Relaxed structures from a DFT study of these cases:
- tetrakis(dimethylamido)hafnium adsorbed on a full inhibitor layer of (dimethylamino)trimethylsilane (bound by SiMe3(NMe2) → SiC5H14N* + ½ H2; 2.0 per nm²) on bare W(110)
- the reaction Hf(NMe2)4 → C8H23HfN4* + H* (by C-H scission; Hf(NMe2)4 = tetrakis(dimethylamido)hafnium) at a full inhibitor layer of (dimethylamino)trimethylsilane (bound by SiMe3(NMe2) → SiC5H14N* + ½ H2; 2.0 per nm²) on bare W(110)
- the reaction Hf(NMe2)4 → Hf(NMe2)3* + NMe2* (Hf(NMe2)4 = tetrakis(dimethylamido)hafnium) at a full inhibitor layer of (dimethylamino)trimethylsilane (bound by SiMe3(NMe2) → SiC5H14N* + ½ H2; 2.0 per nm²) on bare W(110)
- the reaction [C5H14NSi]* + Hf(NMe2)4 → NMe2* + [C5H14NSi]Hf(NMe2)3* (Hf(NMe2)4 = tetrakis(dimethylamido)hafnium) at a full inhibitor layer of (dimethylamino)trimethylsilane (bound by SiMe3(NMe2) → SiC5H14N* + ½ H2; 2.0 per nm²) on bare W(110)
- tetrakis(dimethylamido)hafnium adsorbed on a full inhibitor layer of (dimethylamino)trimethylsilane (bound by SiMe3(NMe2) → SiC5H14N* + ½ H2; 2.0 per nm²), less one molecule per cell, on bare W(110)
- the reaction Hf(NMe2)4 → C8H23HfN4* + H* (by C-H scission; Hf(NMe2)4 = tetrakis(dimethylamido)hafnium) at a full inhibitor layer of (dimethylamino)trimethylsilane (bound by SiMe3(NMe2) → SiC5H14N* + ½ H2; 2.0 per nm²), less one molecule per cell, on bare W(110)

They can include metastable forms and reference structures, such as a clean host or a free molecule. Learned potentials proposed many of the starting structures, and made any amorphous part.

A slab (C23H66HfN7Si3W84), relaxed in r2SCAN+rVV10 with the first 42 atoms held:
184
Lattice="12.9382 0 0 -5.9863 11.47 0 0 0 30" pbc="T T F"
W 3.862 0.273 6
W 11.586 0.819 6
W 6.373 1.365 6
W 1.159 1.912 6
W 8.883 2.458 6
W 3.669 3.004 6
W -1.545 3.55 6
W 6.179 4.096 6
W 0.965 4.643 6
W 8.69 5.189 6
W 3.476 5.735 6
W -1.738 6.281 6
W 5.986 6.827 6
W 0.772 7.374 6
W 8.497 7.92 6
W 3.283 8.466 6
W -1.931 9.012 6
W 5.793 9.558 6
W 0.579 10.104 6
W -4.635 10.651 6
W 3.09 11.197 6
W 0 0 8.235
W 7.724 0.546 8.235
W 2.51 1.092 8.235
W 10.235 1.639 8.235
W 5.021 2.185 8.235
W -0.193 2.731 8.235
W 7.531 3.277 8.235
W 2.317 3.823 8.235
W 10.042 4.37 8.235
W 4.828 4.916 8.235
W -0.386 5.462 8.235
W 7.338 6.008 8.235
W 2.124 6.554 8.235
W -3.09 7.101 8.235
W 4.635 7.647 8.235
W -0.579 8.193 8.235
W 7.145 8.739 8.235
W 1.931 9.285 8.235
W -3.283 9.832 8.235
W 4.441 10.378 8.235
W -0.772 10.924 8.235
W 6.37 1.378 10.442
W 5.81 9.562 10.449
W 3.868 0.267 10.464
W 11.592 0.82 10.489
W 1.16 1.912 10.485
W 8.891 2.453 10.501
W 3.66 2.993 10.47
W -1.564 3.524 10.491
W 6.18 4.114 10.471
W 0.953 4.63 10.471
W 8.678 5.19 10.475
W 3.471 5.726 10.469
W -1.734 6.286 10.477
W 5.979 6.837 10.46
W 0.779 7.384 10.475
W 8.493 7.911 10.469
W 3.302 8.476 10.456
W -1.923 9.013 10.464
W 0.58 10.102 10.483
W -4.622 10.667 10.474
W 3.109 11.206 10.495
W -0.004 0.017 12.64
W 5.046 2.189 12.603
W 7.487 3.261 12.637
W 10.005 4.444 12.639
W 4.799 4.9 12.63
W -0.405 5.473 12.577
W 2.149 6.544 12.605
W -3.112 7.143 12.6
W 4.652 7.636 12.608
W 7.142 8.755 12.592
W -3.269 9.806 12.613
W 4.434 10.391 12.649
W -0.743 10.909 12.589
W 7.738 0.564 12.655
W 2.564 1.053 12.7
W -0.157 2.696 12.71
W 2.305 3.853 12.666
W 7.337 6.008 12.709
W 1.91 9.22 12.727
W -0.565 8.197 12.801
W 10.269 1.715 12.909
C 2.838 10.609 14.123
C 8.15 4.653 14.391
H 2.107 11.447 14.454
C 0.966 3.236 14.627
H 7.752 3.604 14.624
H 9.264 4.604 14.63
H 2.048 3.619 14.674
H 0.728 5.999 14.889
H 7.143 10.956 14.912
N 10.035 2.096 15.026
N -0.522 7.693 15.047
N 2.739 1.026 15.093
H 4.793 1.532 15.089
H -1.03 5.656 15.052
Si 0.972 8.813 15.067
H -3.752 10.433 15.141
H 3.331 10.445 15.092
H 0.491 4.025 15.217
H 5.137 8.05 15.165
H 8.027 1.496 15.321
H -1.214 3.3 15.254
H -2.029 10.826 15.27
H 3.706 2.888 15.43
C -0.2 6.311 15.385
H 7.506 8.856 15.363
H 11.864 0.515 15.54
H -2.535 7.381 15.5
Si 1.169 1.698 15.648
C 3.866 1.828 15.609
H -2.009 9.051 15.642
C -3.028 11.129 15.579
H 0.035 11.131 15.607
C -0.027 0.255 15.68
H 5.38 4.104 15.694
H 4.768 6.411 15.717
C 10.952 2.814 15.846
C -1.711 8.03 15.823
C 8.952 1.736 15.864
Si 7.417 5.453 15.969
H 2.482 6.96 15.958
C 5.338 7.305 15.964
N 6.743 7.029 16.092
C 0.455 10.289 16.16
C 2.123 7.933 16.296
C 7.522 8.226 16.268
H 10.436 3.635 16.402
H 3 8.568 16.434
H 9.148 0.832 16.511
H 8.629 2.596 16.527
C 6.068 4.279 16.525
H -0.065 6.181 16.468
H 8.566 7.996 16.48
H 11.509 2.176 16.589
H 7.033 11.195 16.635
H 4.012 1.654 16.685
H 1.361 10.653 16.654
H -3.092 11.07 16.679
H 6.474 3.305 16.818
H 9.796 5.723 16.843
H 4.943 7.725 16.901
H -1.536 7.877 16.901
H -0.243 9.999 16.952
H 7.121 8.827 17.1
C 8.811 5.486 17.248
H 1.639 7.815 17.274
H 5.503 4.687 17.366
C 1.391 2.187 17.465
H 2.027 3.069 17.578
H 4.931 9.977 17.635
H 8.873 4.507 17.734
H -0.957 4.61 17.696
H 3.287 10.613 17.721
H 0.424 2.417 17.922
H 8.587 6.204 18.042
H 1.828 1.373 18.053
Hf 9.922 2.113 18.268
C 4.217 10.506 18.282
H 7.597 0.232 18.68
N 10.739 0.321 18.7
H 6.247 1.367 18.718
C -1.047 4.583 18.782
H 6.715 11.041 18.908
H -1.48 5.539 19.109
H 4.003 9.86 19.145
C 7.194 1.098 19.209
N 8.129 2.208 19.199
N 11.078 3.462 19.202
H -0.033 4.512 19.196
C 11.947 0.126 19.484
H 6.672 3.714 19.477
H -0.55 1.08 19.771
C 7.6 3.343 19.933
H 8.316 4.166 19.951
H 6.961 0.783 20.236
H 5.752 11.017 20.394
C 11.037 3.333 20.651
H 10.402 2.491 20.952
H 7.372 3.064 20.972
H -0.899 3.155 21.063
H 10.631 4.238 21.124

A slab (C23H66HfN7Si3W84), relaxed in r2SCAN+rVV10 with the first 42 atoms held:
184
Lattice="12.9382 0 0 -5.9863 11.47 0 0 0 30" pbc="T T F"
W 3.862 0.273 6
W 11.586 0.819 6
W 6.373 1.365 6
W 1.159 1.912 6
W 8.883 2.458 6
W 3.669 3.004 6
W -1.545 3.55 6
W 6.179 4.096 6
W 0.965 4.643 6
W 8.69 5.189 6
W 3.476 5.735 6
W -1.738 6.281 6
W 5.986 6.827 6
W 0.772 7.374 6
W 8.497 7.92 6
W 3.283 8.466 6
W -1.931 9.012 6
W 5.793 9.558 6
W 0.579 10.104 6
W -4.635 10.651 6
W 3.09 11.197 6
W 0 0 8.235
W 7.724 0.546 8.235
W 2.51 1.092 8.235
W 10.235 1.639 8.235
W 5.021 2.185 8.235
W -0.193 2.731 8.235
W 7.531 3.277 8.235
W 2.317 3.823 8.235
W 10.042 4.37 8.235
W 4.828 4.916 8.235
W -0.386 5.462 8.235
W 7.338 6.008 8.235
W 2.124 6.554 8.235
W -3.09 7.101 8.235
W 4.635 7.647 8.235
W -0.579 8.193 8.235
W 7.145 8.739 8.235
W 1.931 9.285 8.235
W -3.283 9.832 8.235
W 4.441 10.378 8.235
W -0.772 10.924 8.235
W 3.869 0.274 10.468
W 11.595 0.823 10.473
W 6.377 1.379 10.472
W 1.166 1.917 10.477
W 8.883 2.462 10.489
W 3.67 2.986 10.476
W -1.54 3.55 10.452
W 6.185 4.111 10.477
W 0.973 4.655 10.498
W 8.681 5.185 10.485
W 3.471 5.718 10.469
W -1.751 6.267 10.471
W 5.974 6.825 10.467
W 0.774 7.374 10.464
W 8.484 7.906 10.471
W 3.269 8.444 10.482
W -1.937 9.017 10.461
W 5.793 9.55 10.453
W 0.587 10.118 10.475
W -4.627 10.667 10.471
W 3.087 11.2 10.473
W 0.034 0.014 12.61
W 10.312 1.666 12.599
W 5.091 2.171 12.615
W 2.302 3.83 12.637
W 4.789 4.909 12.616
W -0.468 5.501 12.586
W -3.128 7.106 12.617
W 4.573 7.647 12.598
W -0.611 8.218 12.598
W 7.122 8.766 12.607
W 1.884 9.249 12.623
W -3.28 9.81 12.614
W -0.713 10.91 12.609
W 7.798 0.522 12.731
W 2.562 1.046 12.721
W -0.16 2.71 12.716
W 7.568 3.261 12.669
W 9.992 4.396 12.733
W 7.3 6.062 12.719
W 4.408 10.347 12.655
W 2.084 6.563 12.891
C 9.456 0.414 14.398
H 10.26 1.243 14.547
C 0.893 3.264 14.632
H 4.156 10.953 14.556
H 7.926 3.336 14.717
H 1.928 3.746 14.687
C 8.945 3.857 14.676
H -0.318 5.801 14.949
N 1.733 6.446 14.891
H 4.777 1.551 15.037
H 5.101 5.611 14.968
N 2.734 1.064 15.122
N 7.141 6.084 15.132
H 6.892 11.108 15.078
H 9.578 3.121 15.181
H 0.303 4.004 15.18
H -2.675 7.235 15.212
H 2.57 8.933 15.169
H -0.067 7.497 15.3
H 6.01 7.854 15.256
H 7.763 8.102 15.292
H -3.8 10.486 15.264
H -2.065 10.809 15.343
H 3.72 2.934 15.369
H 6.128 4.229 15.389
C 0.396 6.502 15.432
C 3.876 1.877 15.58
C 5.972 5.293 15.564
C 6.954 7.455 15.644
Si 1.183 1.78 15.693
H 3.637 6.774 15.708
H 1.092 9.739 15.74
C -3.047 11.175 15.66
Si 8.65 5.324 15.761
H 6.292 0.278 15.876
C -0.041 0.383 15.89
H 3.072 5.112 15.878
C 2.746 6.164 15.886
H 4.717 9.67 15.928
H 11.888 0.78 15.976
H 6.808 1.94 16.015
Si 8.757 0.479 16.13
C -2.973 6.615 16.066
C 2.031 9.289 16.061
C 6.979 0.936 16.41
H -2.075 6.098 16.419
H 0.376 6.234 16.502
H 5.739 5.468 16.626
H 4.057 1.734 16.656
H 6.926 7.467 16.747
H 1.832 8.39 16.665
H 10.539 2.124 16.794
N 2.866 10.251 16.835
H -3.098 11.178 16.762
H -5.793 11.309 16.815
H 2.384 6.385 16.9
H -3.312 7.278 16.87
C 4.248 9.702 16.919
H -1.345 9.487 17.096
C 9.802 1.51 17.314
H 4.213 8.671 17.283
H 6.723 0.941 17.476
C 1.442 2.387 17.471
H 2.118 3.244 17.521
C 8.259 4.773 17.538
H 7.562 3.933 17.59
H -0.23 8.207 17.557
H 4.86 10.309 17.587
H 9.156 2.192 17.868
H 0.474 2.712 17.869
H 10.339 0.898 18.043
H 9.189 4.469 18.028
C -0.858 9.008 17.954
H 1.822 1.609 18.142
H 7.841 5.593 18.131
H 4.562 0.108 18.533
H -1.637 8.535 18.568
N -0.082 9.961 18.739
Hf 1.907 9.733 18.798
H 4 6.626 18.858
H 1.598 5.908 18.977
C -0.929 10.986 19.314
H 7.643 1.181 19.431
N 2.348 7.85 19.38
H 4.425 8.241 19.444
H 0.387 7.094 19.5
C 1.418 6.765 19.641
C 3.72 7.414 19.572
H 5.635 0.194 19.943
H -1.715 10.539 19.938
N 2.662 10.96 20.204
C 8.276 0.893 20.275
H 9.158 1.544 20.252
H 3.869 7.014 20.585
H 1.517 6.406 20.674
H 7.721 1.109 21.199
H 3.787 9.544 21.279
C 3.547 10.607 21.298
H 4.486 11.175 21.251
H 3.08 10.827 22.268

A slab (C23H66HfN7Si3W84), relaxed in r2SCAN+rVV10 with the first 42 atoms held:
184
Lattice="12.9382 0 0 -5.9863 11.47 0 0 0 30" pbc="T T F"
W 3.862 0.273 6
W 11.586 0.819 6
W 6.373 1.365 6
W 1.159 1.912 6
W 8.883 2.458 6
W 3.669 3.004 6
W -1.545 3.55 6
W 6.179 4.096 6
W 0.965 4.643 6
W 8.69 5.189 6
W 3.476 5.735 6
W -1.738 6.281 6
W 5.986 6.827 6
W 0.772 7.374 6
W 8.497 7.92 6
W 3.283 8.466 6
W -1.931 9.012 6
W 5.793 9.558 6
W 0.579 10.104 6
W -4.635 10.651 6
W 3.09 11.197 6
W 0 0 8.235
W 7.724 0.546 8.235
W 2.51 1.092 8.235
W 10.235 1.639 8.235
W 5.021 2.185 8.235
W -0.193 2.731 8.235
W 7.531 3.277 8.235
W 2.317 3.823 8.235
W 10.042 4.37 8.235
W 4.828 4.916 8.235
W -0.386 5.462 8.235
W 7.338 6.008 8.235
W 2.124 6.554 8.235
W -3.09 7.101 8.235
W 4.635 7.647 8.235
W -0.579 8.193 8.235
W 7.145 8.739 8.235
W 1.931 9.285 8.235
W -3.283 9.832 8.235
W 4.441 10.378 8.235
W -0.772 10.924 8.235
W -1.55 3.552 10.443
W 5.802 9.549 10.445
W 3.879 0.267 10.461
W 11.584 0.815 10.465
W 6.371 1.376 10.48
W 1.179 1.922 10.484
W 8.874 2.457 10.488
W 3.663 2.983 10.489
W 6.183 4.108 10.487
W 0.971 4.637 10.499
W 8.68 5.182 10.491
W 3.466 5.712 10.482
W -1.754 6.271 10.468
W 5.984 6.824 10.46
W 0.769 7.37 10.465
W 8.494 7.907 10.472
W 3.279 8.46 10.463
W -1.934 9.021 10.463
W 0.586 10.113 10.478
W -4.621 10.669 10.467
W 3.08 11.197 10.47
W 10.297 1.644 12.604
W 5.048 2.187 12.647
W -0.204 2.684 12.65
W 4.842 4.898 12.6
W -0.457 5.435 12.591
W -3.1 7.113 12.602
W 4.605 7.642 12.6
W -0.601 8.213 12.601
W 7.132 8.755 12.596
W 1.885 9.224 12.634
W -3.29 9.845 12.623
W 4.408 10.335 12.641
W -0.764 10.949 12.63
W 6.947 11.426 12.59
W 7.787 0.501 12.727
W 2.484 1.123 12.718
W 7.556 3.254 12.683
W 9.986 4.387 12.728
W 7.332 6.071 12.746
W 2.16 6.567 12.701
W 2.293 3.857 12.793
C 9.493 0.343 14.375
C 1.485 2.259 14.434
N 1.898 5.407 14.492
H -0.243 5.9 14.549
H 4.247 10.916 14.532
H 10.266 1.193 14.569
H 0.341 2.465 14.571
H 7.85 3.428 14.725
C 8.929 3.809 14.665
H 1.955 3.203 14.82
H 9.482 3.006 15.164
H 3.844 5.07 15.195
C 0.601 5.479 15.155
N 7.425 6.273 15.225
H 1.151 9.569 15.182
H 5.351 6.407 15.345
H -2.295 6.949 15.302
H 8.487 8.108 15.297
H 6.72 8.259 15.267
H 3.725 8.858 15.327
H 5.97 4.754 15.487
H -4.928 10.387 15.462
H 6.558 11.353 15.548
H 6.449 0.84 15.618
H 0.286 4.529 15.601
C 2.886 5.408 15.573
H -1.491 11.212 15.56
C 7.56 7.673 15.67
Si 8.805 5.261 15.803
C 6.146 5.794 15.776
H 4.596 2.334 15.911
H 0.633 6.245 15.946
H 2.998 6.409 16.016
C -5.412 11.177 16.034
Si 8.793 0.31 16.103
Si 1.562 1.284 16.066
C -2.621 6.312 16.131
C 1.332 9.416 16.259
H -2.832 10.363 16.322
C 7.147 1.075 16.424
H 2.573 4.72 16.373
H -1.795 5.632 16.364
H 1.374 8.339 16.436
C 3.761 9.174 16.382
H 7.239 2.161 16.461
C -2.133 11.191 16.456
H 4.701 9.699 16.56
N 3.148 0.964 16.668
N 2.606 10.053 16.71
C 4.039 2.094 16.833
H 7.531 7.745 16.77
H 0.482 9.856 16.791
H 10.31 2.035 16.945
H 6.118 5.882 16.873
H -0.292 2.655 17.01
H -2.798 6.941 17.011
H 3.73 8.262 16.997
H 3.475 2.981 17.126
H -5.595 10.829 17.058
H 11.031 0.461 17.228
C 10.089 1.013 17.264
C 0.712 2.382 17.35
H -1.499 10.969 17.33
H 6.734 0.731 17.376
H 4.771 1.891 17.625
H 1.244 3.312 17.565
H 7.504 4.008 17.603
C 8.382 4.655 17.553
H 9.235 4.083 17.932
H 8.225 5.49 18.245
H 0.795 6.349 18.161
H 9.776 1.07 18.31
H 0.608 1.833 18.291
H 0.039 7.923 18.412
H 5.235 8.477 18.715
H 3.082 5.955 18.889
C 0.704 7.185 18.868
Hf 2.467 9.696 18.906
H 6.233 9.909 18.979
N 2.006 7.751 19.178
C 5.451 9.28 19.424
H 8.13 1.199 19.509
H 6.381 1.394 19.523
C 2.91 6.721 19.659
N 4.264 10.058 19.735
N 1.057 10.869 19.748
H 0.211 6.802 19.773
H -1.055 10.948 19.772
H 3.873 7.144 19.945
C 7.211 0.826 19.966
H -0.363 9.353 20.119
H 11.305 0.356 20.209
H 5.868 8.819 20.329
C -0.226 10.425 20.268
H 2.495 6.213 20.54
C 4.585 11.137 20.65
H 9.68 0.24 20.91
H 7.243 1.064 21.038
H -0.303 10.626 21.345
H 5.013 10.748 21.583

A slab (C18H52HfN6Si2W84), relaxed in r2SCAN+rVV10 with the first 42 atoms held:
163
Lattice="12.9382 0 0 -5.9863 11.47 0 0 0 27.5" pbc="T T F"
W 3.862 0.273 6
W 11.586 0.819 6
W 6.373 1.365 6
W 1.159 1.912 6
W 8.883 2.458 6
W 3.669 3.004 6
W -1.545 3.55 6
W 6.179 4.096 6
W 0.965 4.643 6
W 8.69 5.189 6
W 3.476 5.735 6
W -1.738 6.281 6
W 5.986 6.827 6
W 0.772 7.374 6
W 8.497 7.92 6
W 3.283 8.466 6
W -1.931 9.012 6
W 5.793 9.558 6
W 0.579 10.104 6
W -4.635 10.651 6
W 3.09 11.197 6
W 0 0 8.235
W 7.724 0.546 8.235
W 2.51 1.092 8.235
W 10.235 1.639 8.235
W 5.021 2.185 8.235
W -0.193 2.731 8.235
W 7.531 3.277 8.235
W 2.317 3.823 8.235
W 10.042 4.37 8.235
W 4.828 4.916 8.235
W -0.386 5.462 8.235
W 7.338 6.008 8.235
W 2.124 6.554 8.235
W -3.09 7.101 8.235
W 4.635 7.647 8.235
W -0.579 8.193 8.235
W 7.145 8.739 8.235
W 1.931 9.285 8.235
W -3.283 9.832 8.235
W 4.441 10.378 8.235
W -0.772 10.924 8.235
W 6.363 1.381 10.449
W 5.794 9.549 10.433
W 3.865 0.257 10.465
W 11.593 0.832 10.483
W 1.169 1.929 10.49
W 8.887 2.468 10.476
W 3.659 2.989 10.474
W -1.535 3.553 10.476
W 6.19 4.118 10.469
W 0.951 4.619 10.498
W 8.69 5.193 10.486
W 3.463 5.715 10.476
W -1.741 6.267 10.476
W 5.979 6.831 10.462
W 0.784 7.378 10.487
W 8.5 7.92 10.477
W 3.276 8.467 10.482
W -1.931 9.008 10.459
W 0.587 10.105 10.489
W -4.63 10.659 10.462
W 3.072 11.187 10.467
W -0.019 0.036 12.592
W 10.232 1.658 12.594
W 5.078 2.169 12.588
W 4.84 4.932 12.579
W -0.39 5.452 12.621
W 2.132 6.55 12.618
W -3.096 7.12 12.617
W 4.598 7.663 12.61
W -0.588 8.196 12.613
W 7.113 8.774 12.572
W 4.419 10.358 12.619
W -0.731 10.913 12.59
W 7.756 0.521 12.652
W 2.565 1.05 12.675
W 7.55 3.278 12.651
W 9.995 4.394 12.711
W 7.311 6.071 12.739
W -3.316 9.845 12.685
W -0.209 2.714 12.83
W 2.369 3.759 12.82
W 1.885 9.229 12.833
C 9.351 0.302 14.272
H 4.168 10.926 14.485
C 8.923 3.88 14.637
N -3.494 11.172 14.646
H 9.918 1.183 14.665
H 7.819 3.58 14.691
H 7.429 10.476 14.752
H 4.84 3.442 14.937
H -1.41 11.21 14.917
H -2.687 7.456 15.04
N 2.741 3.799 15.093
H 8.024 8.186 15.114
Hf 1.659 1.963 15.193
N -0.33 2.727 15.178
H 9.381 3.067 15.208
H -0.058 4.824 15.172
H 5.242 5.849 15.241
N 7.3 6.222 15.168
H 3.351 5.788 15.281
H 6.264 8.051 15.293
N 1.958 9.453 15.273
H 6.13 0.976 15.37
H -0.146 9.559 15.429
C -4.683 10.768 15.42
H 3.954 2.074 15.485
H -1.69 4.271 15.522
H 1.632 5.546 15.497
H 2.867 7.581 15.472
H 4 8.92 15.541
C -2.305 10.979 15.503
H 11.817 0.792 15.55
C 3.983 3.172 15.574
C 7.226 7.624 15.6
H 0.528 7.941 15.611
C -0.635 4.058 15.698
H 6.253 4.461 15.668
C 2.608 5.114 15.713
Si 8.824 5.414 15.697
Si 2.295 11.192 15.688
C 6.148 5.536 15.77
H -2.248 9.94 15.845
C -2.813 6.756 15.881
C 3.011 8.586 15.857
C 0.678 8.996 15.859
C 11.8 1.794 15.981
H 10.759 2.13 16.026
H 0.922 0.058 16.137
H -1.826 6.339 16.08
H -4.45 9.911 16.058
C 6.814 0.76 16.187
H 3.694 0.168 16.38
H 7.23 1.715 16.528
H 4.175 3.41 16.627
H 7.316 7.714 16.695
H -0.445 4.138 16.778
H 2.762 5.079 16.8
H 6.05 5.785 16.836
H -3.103 7.354 16.755
H 6.279 0.313 17.032
H -0.769 1.755 17.015
H 2.954 8.575 16.952
H 0.68 9.108 16.955
H 4.324 10.75 17.145
N 1.845 1.733 17.332
C 3.339 11.206 17.26
H 1.415 3.794 17.492
C 8.619 4.823 17.482
H 9.473 0.776 17.565
H 7.889 4.018 17.584
H 9.584 4.434 17.826
H -3.778 11.162 17.797
C 1.668 2.94 18.115
H 2.83 10.703 18.087
H 8.339 5.627 18.168
C 2.095 0.663 18.276
H 2.574 3.206 18.688
H 3.013 0.844 18.862
H 0.857 2.826 18.856
H 1.275 0.574 19.01

A slab (C18H52HfN6Si2W84), relaxed in r2SCAN+rVV10 with the first 42 atoms held:
163
Lattice="12.9382 0 0 -5.9863 11.47 0 0 0 27.5" pbc="T T F"
W 3.862 0.273 6
W 11.586 0.819 6
W 6.373 1.365 6
W 1.159 1.912 6
W 8.883 2.458 6
W 3.669 3.004 6
W -1.545 3.55 6
W 6.179 4.096 6
W 0.965 4.643 6
W 8.69 5.189 6
W 3.476 5.735 6
W -1.738 6.281 6
W 5.986 6.827 6
W 0.772 7.374 6
W 8.497 7.92 6
W 3.283 8.466 6
W -1.931 9.012 6
W 5.793 9.558 6
W 0.579 10.104 6
W -4.635 10.651 6
W 3.09 11.197 6
W 0 0 8.235
W 7.724 0.546 8.235
W 2.51 1.092 8.235
W 10.235 1.639 8.235
W 5.021 2.185 8.235
W -0.193 2.731 8.235
W 7.531 3.277 8.235
W 2.317 3.823 8.235
W 10.042 4.37 8.235
W 4.828 4.916 8.235
W -0.386 5.462 8.235
W 7.338 6.008 8.235
W 2.124 6.554 8.235
W -3.09 7.101 8.235
W 4.635 7.647 8.235
W -0.579 8.193 8.235
W 7.145 8.739 8.235
W 1.931 9.285 8.235
W -3.283 9.832 8.235
W 4.441 10.378 8.235
W -0.772 10.924 8.235
W 5.799 9.547 10.437
W 3.869 0.272 10.472
W 11.594 0.826 10.475
W 6.369 1.383 10.459
W 1.171 1.929 10.494
W 8.884 2.468 10.479
W 3.659 2.987 10.48
W -1.538 3.549 10.466
W 6.182 4.12 10.486
W 0.949 4.62 10.482
W 8.678 5.185 10.489
W 3.463 5.717 10.478
W -1.746 6.262 10.467
W 5.974 6.826 10.472
W 0.778 7.39 10.479
W 8.49 7.909 10.465
W 3.276 8.468 10.483
W -1.926 9.017 10.458
W 0.589 10.115 10.492
W -4.624 10.672 10.467
W 3.077 11.189 10.467
W 0.029 0.003 12.584
W 10.239 1.651 12.577
W 5.079 2.182 12.596
W 4.823 4.94 12.612
W -0.432 5.438 12.59
W 2.112 6.585 12.6
W -3.087 7.082 12.591
W 4.602 7.672 12.621
W -0.583 8.194 12.607
W 7.118 8.755 12.579
W -3.262 9.786 12.598
W 4.428 10.354 12.605
W -0.718 10.92 12.606
W 7.767 0.526 12.673
W 7.54 3.284 12.675
W 9.98 4.384 12.725
W 2.575 1.066 12.756
W -0.227 2.71 12.798
W 2.285 3.793 12.773
W 7.329 6.086 12.766
W 1.892 9.248 12.833
C 9.436 0.318 14.303
H 4.225 10.916 14.472
C 8.859 3.857 14.649
H 10.032 1.184 14.702
H 7.728 3.684 14.706
H 1.778 6.305 14.8
H -2.925 9.894 14.776
H 12.047 0.165 14.908
H 4.111 5.383 14.903
N 2.743 0.51 15.033
N 2.362 4.265 15.011
H 4.79 0.022 15.148
N -0.52 2.262 15.107
H -4.641 10.395 15.062
H 9.244 2.983 15.179
H 0.459 5.183 15.158
N 7.524 6.385 15.243
H -2.185 6.986 15.243
H 8.658 8.162 15.183
H 6.894 8.395 15.183
Hf 1.579 2.286 15.276
N 2.035 9.473 15.307
C -3.608 10.607 15.323
H 4.432 1.721 15.42
H 4.357 3.68 15.351
H -1.416 4.117 15.386
C 1.511 5.386 15.371
H 2.971 7.583 15.449
H 6.513 1.29 15.48
C 3.702 4.539 15.491
H 5.465 6.588 15.519
H 4.082 8.928 15.512
C 4.063 0.711 15.61
C 7.725 7.798 15.599
H 0.531 8.022 15.643
H -0.057 9.677 15.561
C 12.352 0.91 15.663
H 6.076 4.934 15.723
Si 2.44 11.193 15.75
Si 8.891 5.33 15.794
C 3.101 8.586 15.847
C 6.281 5.983 15.919
C 0.757 9.053 15.928
C -1.185 3.236 15.98
H 0.383 0.539 16.063
C -2.559 6.429 16.108
C 7.068 0.86 16.31
H 10.815 2.83 16.371
H 1.621 5.677 16.427
H -3.427 10.346 16.378
H 11.682 0.857 16.522
H -1.727 5.838 16.498
H 3.719 4.835 16.551
H 4.05 0.537 16.696
H 7.72 7.937 16.692
H 7.577 1.677 16.833
H -0.569 3.52 16.847
H -2.838 7.14 16.892
H 3.071 8.554 16.943
H 6.388 0.391 17.024
H 6.347 6.145 17.003
H 0.811 9.114 17.026
H 4.444 10.566 17.209
C 3.505 11.109 17.309
N 1.812 2.362 17.385
C 8.5 4.693 17.531
H 1.746 0.256 17.601
H 9.719 0.661 17.627
H 7.634 4.029 17.561
H 1.883 4.437 17.75
H 9.364 4.127 17.893
H 2.94 10.65 18.127
C 1.794 1.164 18.202
H 8.332 5.503 18.247
C 1.89 3.49 18.284
H 2.695 1.087 18.833
H 0.93 1.149 18.889
H 2.805 3.463 18.899
H 1.042 3.508 18.992
